Relaxed point defects in Cs5BiO4 (C2/m)

Each is one defect in a periodic cell, named by the atoms that it adds and removes. Nearby atoms may have rearranged, and its site needn't be the most stable one. Unless it was free, the lattice is the bulk crystal's, which may come from another functional.

Cs in place of one Bi atom (Bi5Cs31O24, charge -2), loosely relaxed in r2SCAN+rVV10:
60
Lattice="10.6586 -6.2541 -0.1949 10.6586 6.2541 -0.1949 -2.6194 0 13.3328" pbc="T T T"
Cs 16.661 -0.002 1.375
Cs 12.872 -2.374 1.618
Cs 9.854 0 1.565
Cs 12.872 2.372 1.614
Cs 9.328 -3.923 1.679
Cs 5.734 -2.468 1.668
Cs 5.743 2.467 1.671
Cs 9.33 3.926 1.686
Cs 2.708 -0.002 1.773
O 18.781 0.001 3.285
O 8.014 -1.62 3.619
O 5.257 -0.003 3.55
O 12.356 -0.001 3.574
O 8.01 1.62 3.638
O 15.133 -1.614 3.755
O 15.131 1.609 3.765
O 11.876 -4.027 3.92
O 11.875 4.029 3.909
Bi 7.079 -0.007 4.541
Bi 14.149 -0.005 4.614
Cs 7.15 -4.232 4.866
Cs 10.626 -1.956 4.909
Cs 10.633 1.959 4.908
Cs 7.146 4.237 4.871
Cs 3.662 -2.06 5.015
Cs -0.09 -0.001 5.029
Cs 3.668 2.061 5.014
Cs 11.573 -4.192 8.01
Cs 15.123 -2.015 8.048
Bi 18.778 0.005 8.04
Cs 15.124 2.006 8.041
Cs 11.567 4.189 8.012
Cs 7.984 -2.024 8.142
Cs 7.988 2.015 8.13
Bi 11.686 -0.002 8.198
Bi 4.58 -0.001 8.251
O 3.574 -1.643 9.047
O 10.674 -1.636 9.001
O 10.672 1.631 8.999
O 7.15 -4.624 9.083
O 3.574 1.637 9.055
O 7.159 4.618 9.065
O 6.35 -0.001 9.337
O 13.461 -0.001 9.282
O -0.706 0.002 9.399
Cs 9.331 -3.954 11.444
Cs 12.857 -2.323 11.37
Cs 16.107 0.001 11.363
Cs 12.859 2.337 11.355
Cs 9.321 3.96 11.447
Cs 5.783 -2.311 11.468
Cs 1.878 0.003 11.521
Cs 8.999 0.004 11.462
Cs 5.782 2.306 11.471
O 4.494 -4.159 13.114
O 8.019 -2.078 13.058
O 8.02 2.078 13.063
O 4.503 4.158 13.113
O 0.936 -1.994 13.207
O 0.942 1.995 13.214

Bi in place of one O atom (Bi7Cs30O23, charge +1), loosely relaxed in r2SCAN+rVV10:
60
Lattice="10.6586 -6.2541 -0.1949 10.6586 6.2541 -0.1949 -2.6194 0 13.3328" pbc="T T T"
O 10.55 -2.093 -0.178
O 10.554 2.098 -0.174
Cs 2.005 0.004 1.162
Cs 5.704 -2.877 1.378
Cs 5.699 2.884 1.389
Cs 12.826 -2.369 1.515
Cs 12.833 2.377 1.516
Cs 9.644 0 1.601
Cs 9.326 -3.797 1.663
Cs 17.041 0.002 1.658
Cs 9.323 3.791 1.67
Bi 5.345 -0.002 2.708
O 12.467 -0.001 3.524
O 19.502 -0.002 3.457
O 11.616 -4.629 3.644
O 11.618 4.625 3.642
O 15.231 -1.644 3.762
O 15.229 1.644 3.765
O 8.385 -1.673 4.198
O 8.381 1.669 4.215
Bi 14.248 -0.001 4.58
Bi 0.047 -0.003 4.761
Cs 10.947 -2.045 4.913
Bi 7.334 -0.007 4.88
Cs 10.949 2.041 4.917
Cs 7.239 -4.189 4.974
Cs 3.478 -2.151 5.047
Cs 3.479 2.151 5.039
Cs 7.238 4.192 4.981
Cs 15.092 -2.016 7.979
Cs 15.09 2.012 7.981
Cs 11.481 -4.296 8.132
Bi 18.717 0.008 8.148
Cs 11.474 4.293 8.137
Cs 7.963 -2.015 8.19
Bi 11.621 -0.005 8.162
Cs 7.968 2.01 8.184
Bi 4.582 0.005 8.303
O 3.533 -1.635 9.033
O 10.651 -1.641 9.005
O 3.534 1.638 9.05
O 10.653 1.636 8.998
O 7.064 4.62 9.145
O 7.056 -4.62 9.164
O 13.428 -0.003 9.189
O 6.288 0 9.492
O -0.836 0.004 9.626
Cs 12.813 -2.295 11.121
Cs 12.807 2.287 11.118
Cs 9.322 -3.822 11.331
Cs 16.125 -0.001 11.282
Cs 9.312 3.841 11.338
Cs 5.711 -2.319 11.446
Cs 8.914 0.005 11.509
Cs 5.715 2.319 11.45
Cs 2.096 -0.001 11.75
O 15.014 -1.906 12.95
O 15.013 1.906 12.949
O 11.582 -4.104 13.006
O 11.592 4.094 12.991

Bi in place of one O atom (Bi7Cs30O23, charge +3), loosely relaxed in r2SCAN+rVV10:
60
Lattice="10.6586 -6.2541 -0.1949 10.6586 6.2541 -0.1949 -2.6194 0 13.3328" pbc="T T T"
O 17.733 -2.081 -0.305
O 17.741 2.075 -0.302
O 10.819 -2.183 -0.171
O 10.823 2.199 -0.164
O 3.65 -1.564 0.359
O 3.624 1.548 0.382
Cs 0.76 0.003 1.298
Cs 9.945 0.003 1.418
Cs 17.223 -0.006 1.516
Cs 12.92 -2.363 1.592
Bi 4.099 -0.013 1.647
Cs 12.918 2.381 1.602
Cs 9.25 -3.533 1.697
Cs 9.243 3.535 1.706
Cs 5.826 -2.911 1.812
Cs 5.815 2.9 1.806
O 19.551 -0.004 3.337
O 12.426 0 3.527
O 11.58 -4.633 3.695
O 11.586 4.629 3.688
O 8.092 -1.632 3.934
O 15.211 -1.639 3.854
Bi 6.819 -0.002 3.93
O 8.088 1.63 3.94
O 15.211 1.638 3.859
Bi 14.193 -0.001 4.637
Bi -0.005 -0.005 4.812
Cs 10.726 -1.971 4.852
Cs 10.727 1.968 4.857
Cs 7.244 -4.257 5.014
Cs 3.489 -2.11 5.017
Cs 3.49 2.108 5
Cs 7.238 4.257 5.018
Cs 11.557 -4.181 8.024
Cs 11.551 4.186 8.029
Cs 8.014 -1.986 8.115
Cs 15.189 -2.002 8.134
Cs 8.017 1.99 8.114
Cs 15.187 2.007 8.139
Bi 18.866 0.009 8.214
Bi 4.581 0.01 8.335
Bi 11.714 0.001 8.346
O 10.701 1.634 9.15
O 3.571 -1.624 9.161
O 10.7 -1.631 9.152
O 3.571 1.638 9.176
O 7.261 -4.599 9.27
O 7.265 4.61 9.257
O 6.355 0.005 9.411
O 13.472 0.001 9.478
O -0.614 0.008 9.587
Cs 9.459 -3.892 11.331
Cs 2.081 0.003 11.319
Cs 9.462 3.9 11.33
Cs 12.913 -2.282 11.356
Cs 8.978 0.006 11.368
Cs 16.219 0.001 11.379
Cs 12.91 2.274 11.369
Cs 5.857 -2.337 11.474
Cs 5.864 2.345 11.473

Bi in place of one O atom (Bi7Cs30O23, charge -1), loosely relaxed in r2SCAN+rVV10:
60
Lattice="10.6586 -6.2541 -0.1949 10.6586 6.2541 -0.1949 -2.6194 0 13.3328" pbc="T T T"
O 3.493 -2.039 0.05
O 3.477 2.04 0.053
Cs 9.908 0.001 1.246
Cs 12.95 -2.241 1.332
Cs 9.448 -3.896 1.436
Cs 17.027 -0.003 1.45
Cs 12.943 2.268 1.357
Cs 9.436 3.886 1.442
Cs 5.833 2.344 1.622
Cs 5.824 -2.363 1.655
Cs 2.638 -0.001 1.809
O 8.441 -1.711 3.323
O 8.441 1.704 3.334
O 19.373 -0.019 3.445
O 15.312 -1.614 3.51
O 15.331 1.608 3.542
O 11.439 -4.633 3.718
O 12.559 0.015 3.676
O 11.468 4.627 3.687
Bi 8.103 -0.007 4.536
Bi 14.458 -0.007 4.504
Cs 13.877 -3.724 4.717
Cs 13.893 3.718 4.743
Cs 7.266 -4.013 4.794
Cs 10.847 -2.026 4.767
Bi -0.121 -0.019 4.81
Cs 10.835 2.043 4.782
Cs 7.232 3.997 4.787
Bi 5.503 0.001 5.516
Bi 18.565 -0.011 8.011
Cs 11.442 -4.252 8.053
Cs 15.003 -2.122 8.092
Bi 11.676 -0.003 8.086
Cs 15.005 2.114 8.098
Cs 11.444 4.242 8.069
Cs 7.804 -1.948 8.223
Cs 7.813 1.951 8.212
Bi 4.199 0.01 8.625
O 10.627 -1.633 8.833
O 10.628 1.625 8.838
O 6.999 -4.628 9.11
O 6.996 4.622 9.135
O -0.901 -0.004 9.333
O 13.394 -0.002 9.266
O 3.331 -1.707 9.525
O 6.077 0.012 9.531
O 3.321 1.714 9.539
Cs 9.031 0.008 11.222
Cs 9.327 -4.02 11.321
Cs 12.792 -2.376 11.334
Cs 15.906 0.01 11.273
Cs 12.793 2.38 11.344
Cs 9.329 4.034 11.339
Cs 5.757 -2.362 11.45
Cs 5.785 2.397 11.426
Cs 1.764 0.003 11.65
O 8.171 -2.092 12.891
O 8.181 2.094 12.905
O 15.058 -2.118 12.984
O 15.058 2.12 13

Bi in place of one O atom (Bi7Cs30O23, charge +2, atomic moments summing to 0.7 μB), relaxed in r2SCAN+rVV10:
60
Lattice="10.6586 -6.2541 -0.1949 10.6586 6.2541 -0.1949 -2.6194 0 13.3328" pbc="T T T"
O 17.719 -2.08 -0.253
O 10.777 -2.154 -0.178
O 17.716 2.087 -0.248
O 10.784 2.159 -0.167
O 3.56 -1.597 0.191
O 3.559 1.594 0.19
Bi 4.567 -0.001 1.129
Cs 1.172 -0.002 1.275
Cs 10.088 -0.001 1.426
Cs 12.984 -2.417 1.499
Cs 17.186 -0.001 1.548
Cs 12.983 2.426 1.516
Cs 9.32 -3.628 1.679
Cs 9.318 3.627 1.686
Cs 5.895 -2.88 1.941
Cs 5.893 2.884 1.929
O 19.563 0.001 3.315
O 12.471 -0.002 3.434
O 11.627 -4.633 3.68
O 11.624 4.625 3.682
O 15.22 -1.634 3.772
O 15.218 1.637 3.784
Bi 7.085 0.005 4.121
Bi 14.211 -0.002 4.574
Bi 0.014 -0.003 4.772
Cs 3.597 -2.008 4.901
Cs 10.852 -1.985 4.859
O 8.104 -1.657 4.876
O 8.094 1.662 4.9
Cs 3.6 2.013 4.886
Cs 10.849 1.974 4.861
Cs 7.227 -4.328 5.112
Cs 7.222 4.334 5.108
Cs 11.5 -4.133 7.957
Cs 7.97 -1.915 7.975
Cs 7.973 1.932 7.985
Cs 11.496 4.131 7.953
Bi 18.838 0.001 8.098
Cs 15.141 -2.018 8.153
Cs 15.14 2.025 8.157
Bi 4.518 0.016 8.305
Bi 11.719 -0.001 8.396
O 7.218 -4.598 9.105
O 3.502 -1.628 9.106
O 3.5 1.645 9.138
O 7.21 4.615 9.125
O 10.695 -1.632 9.189
O 10.694 1.631 9.186
O 6.268 0.007 9.41
O -0.668 0.001 9.512
O 13.458 0 9.552
Cs 1.834 -0.008 11.052
Cs 9.306 -3.847 11.223
Cs 9.308 3.849 11.231
Cs 8.893 0.002 11.266
Cs 12.855 -2.367 11.423
Cs 16.134 0.001 11.38
Cs 12.841 2.338 11.444
Cs 5.653 -2.124 11.614
Cs 5.663 2.127 11.619

Bi in place of one Cs atom (Bi7Cs29O24, charge +2), loosely relaxed in r2SCAN+rVV10:
60
Lattice="10.6586 -6.2541 -0.1949 10.6586 6.2541 -0.1949 -2.6194 0 13.3328" pbc="T T T"
O 17.698 2.104 -0.28
O 3.259 -1.426 0.564
Bi 1.791 -0.169 1.25
Cs 13.154 2.11 1.216
Cs 13.299 -1.935 1.265
Cs 9.128 3.746 1.422
Cs 9.876 -0.069 1.467
Cs 16.94 -0.069 1.475
Cs 5.862 1.738 1.525
Cs 9.491 -3.853 1.619
O 2.914 1.497 1.563
Cs 5.89 -2.301 1.759
O 1.462 -0.928 3.275
O 19.548 -0.203 3.324
O 12.477 0.149 3.415
O 15.298 1.705 3.602
O 8.204 -1.642 3.7
O 8.245 1.62 3.665
O 15.114 -1.559 3.876
O 5.532 0.041 4.026
Cs 3.349 1.933 4.426
Bi 14.234 0.186 4.548
Cs 10.876 2.175 4.486
Bi -0.009 -0.291 4.743
Bi 7.454 0.005 4.728
O 11.039 -4.564 4.807
Cs 7.429 -4.249 4.799
Cs 3.757 -1.936 4.798
Cs 7.071 4.06 4.813
Cs 10.851 -1.814 4.904
Cs 11.448 -4.243 7.88
Cs 15 -2.059 7.979
Cs 11.483 4.16 8.09
Cs 7.951 -2.046 8.203
Bi 18.701 -0.007 8.208
Cs 7.912 1.988 8.184
Cs 15.143 2.093 8.176
Bi 11.679 0.218 8.252
Bi 4.282 -0.041 8.518
O 10.7 -1.543 8.735
O 7.067 4.601 9.219
O 6.179 -0.028 9.345
O 10.61 1.671 9.285
O 7.144 -4.648 9.363
O 13.425 0.072 9.403
O 3.402 1.618 9.418
O 3.367 -1.604 9.575
O -0.762 -0.06 9.552
Cs 12.727 -2.244 11.154
Cs 8.833 0.004 11.328
Cs 9.291 3.846 11.32
Cs 5.705 2.335 11.411
Cs 12.906 2.359 11.39
Cs 9.248 -4.059 11.462
Cs 16.09 -0.067 11.46
Cs 1.803 0.036 11.467
Cs 5.795 -2.307 11.576
O 14.739 -2.292 12.957
O 8.27 -2.143 13.08
O 8.113 2.096 13.126

Bi in place of one Cs atom (Bi7Cs29O24, charge +1, atomic moments summing to 0.4 μB), loosely relaxed in r2SCAN+rVV10:
60
Lattice="10.6586 -6.2541 -0.1949 10.6586 6.2541 -0.1949 -2.6194 0 13.3328" pbc="T T T"
O 7.064 -4.149 -0.073
O 3.393 -1.516 0.394
Bi 1.898 -0.275 1.145
Cs 13.326 -1.921 1.234
O 2.954 1.49 1.279
Cs 13.139 2.126 1.252
Cs 9.169 3.759 1.409
Cs 9.876 -0.057 1.509
Cs 16.966 -0.059 1.467
Cs 5.886 1.739 1.521
Cs 9.563 -3.92 1.625
Cs 5.92 -2.336 1.803
O 1.602 -0.836 3.216
O 19.57 -0.251 3.242
O 12.448 0.201 3.45
O 15.335 1.633 3.568
O 8.197 -1.641 3.738
O 8.225 1.611 3.681
O 15.002 -1.618 3.881
O 5.505 0.044 4.054
Cs 3.198 1.825 4.272
Bi 14.225 0.176 4.553
Cs 10.821 2.205 4.573
Cs 7.546 -4.321 4.826
Cs 3.755 -1.988 4.805
Bi -0.057 -0.335 4.814
Bi 7.431 0.006 4.752
Cs 7.041 4.082 4.76
O 10.85 -4.563 4.943
Cs 10.858 -1.813 4.923
Cs 11.394 -4.284 7.886
Cs 14.991 -2.057 7.927
Cs 11.455 4.22 8.118
Cs 7.948 -2.059 8.226
Cs 7.936 2.046 8.151
Cs 15.127 2.113 8.21
Bi 18.629 0.034 8.259
Bi 11.683 0.225 8.263
Bi 4.309 -0.021 8.513
O 10.698 -1.537 8.744
O 6.209 0.003 9.343
O 10.622 1.675 9.306
O 7.023 4.603 9.255
O 13.426 0.069 9.413
O 3.428 1.652 9.387
O 7.085 -4.603 9.486
O 3.396 -1.568 9.588
O -0.833 -0.033 9.605
Cs 12.74 -2.251 11.135
Cs 8.819 0.009 11.319
Cs 9.303 3.829 11.283
Cs 16.09 -0.061 11.447
Cs 5.724 2.372 11.386
Cs 12.903 2.431 11.427
Cs 9.265 -4.048 11.51
Cs 1.809 0.098 11.477
Cs 5.813 -2.305 11.597
O 14.733 -2.314 12.968
O 8.27 -2.097 13.13
O 8.126 2.076 13.112
